Relaxed crystal structures

ScNi2Be3 (P6/mmm), relaxed in r2SCAN:
{"group": "P6/mmm", "cell": {"a": 4.619, "c": 3.611}, "sites": [["Sc", "1a", 0, 0, 0], ["Ni", "2c", "1/3", "2/3", 0], ["Be", "3g", 0.5, 0, 0.5]]}

Sc2Ni3Be7 (P6/mmm), relaxed in r2SCAN:
{"group": "P6/mmm", "cell": {"a": 4.722, "c": 6.908}, "sites": [["Sc", "2e", 0, 0, 0.2366], ["Ni", "3f", 0.5, 0, 0], ["Be", "3g", 0.5, 0, 0.5], ["Be", "4h", "1/3", "2/3", 0.2499]]}

Ni2Be5 (P6/mmm), relaxed in r2SCAN:
{"group": "P6/mmm", "cell": {"a": 4.107, "c": 4.035}, "sites": [["Be", "2e", 0, 0, 0.2442], ["Ni", "2c", "1/3", "2/3", 0], ["Be", "3g", 0.5, 0, 0.5]]}

TiNi2Be3 (P6/mmm), relaxed in r2SCAN:
{"group": "P6/mmm", "cell": {"a": 4.428, "c": 3.637}, "sites": [["Ti", "1a", 0, 0, 0], ["Ni", "2c", "1/3", "2/3", 0], ["Be", "3g", 0.5, 0, 0.5]]}

VNi2Be3 (P6/mmm), relaxed in r2SCAN:
{"group": "P6/mmm", "cell": {"a": 4.316, "c": 3.639}, "sites": [["V", "1a", 0, 0, 0], ["Ni", "2c", "1/3", "2/3", 0], ["Be", "3g", 0.5, 0, 0.5]]}

NbNi2Be3 (P6/mmm), relaxed in r2SCAN:
{"group": "P6/mmm", "cell": {"a": 4.455, "c": 3.656}, "sites": [["Nb", "1a", 0, 0, 0], ["Ni", "2c", "1/3", "2/3", 0], ["Be", "3g", 0.5, 0, 0.5]]}

TiNi2Be3 (Pmn21), relaxed in r2SCAN:
{"group": "Pmn2_1", "cell": {"a": 4.348, "b": 4.445, "c": 6.098}, "sites": [["Ti", "2a", 0, 0.279, 0], ["Ni", "2a", 0, 0.793, 0.2415], ["Ni", "2a", 0, 0.4996, 0.6275], ["Be", "2a", 0, -0.0027, 0.6229], ["Be", "4b", 0.2501, 0.2351, 0.3814]]}

NbNi2Be3 (Pmn21), relaxed in r2SCAN:
{"group": "Pmn2_1", "cell": {"a": 4.388, "b": 4.557, "c": 6.155}, "sites": [["Nb", "2a", 0, 0.2779, 0], ["Ni", "2a", 0, 0.7968, 0.2421], ["Ni", "2a", 0, 0.4993, 0.6257], ["Be", "2a", 0, -0.002, 0.6298], ["Be", "4b", 0.2533, 0.2262, 0.3843]]}

Nb2NiBe3 (P63/mmc), relaxed in r2SCAN:
{"group": "P6_3/mmc", "cell": {"a": 4.675, "c": 7.454}, "sites": [["Nb", "4f", "1/3", "2/3", 0.0632], ["Ni", "2a", 0, 0, 0], ["Be", "6h", 0.8337, 0.6674, 0.25]]}
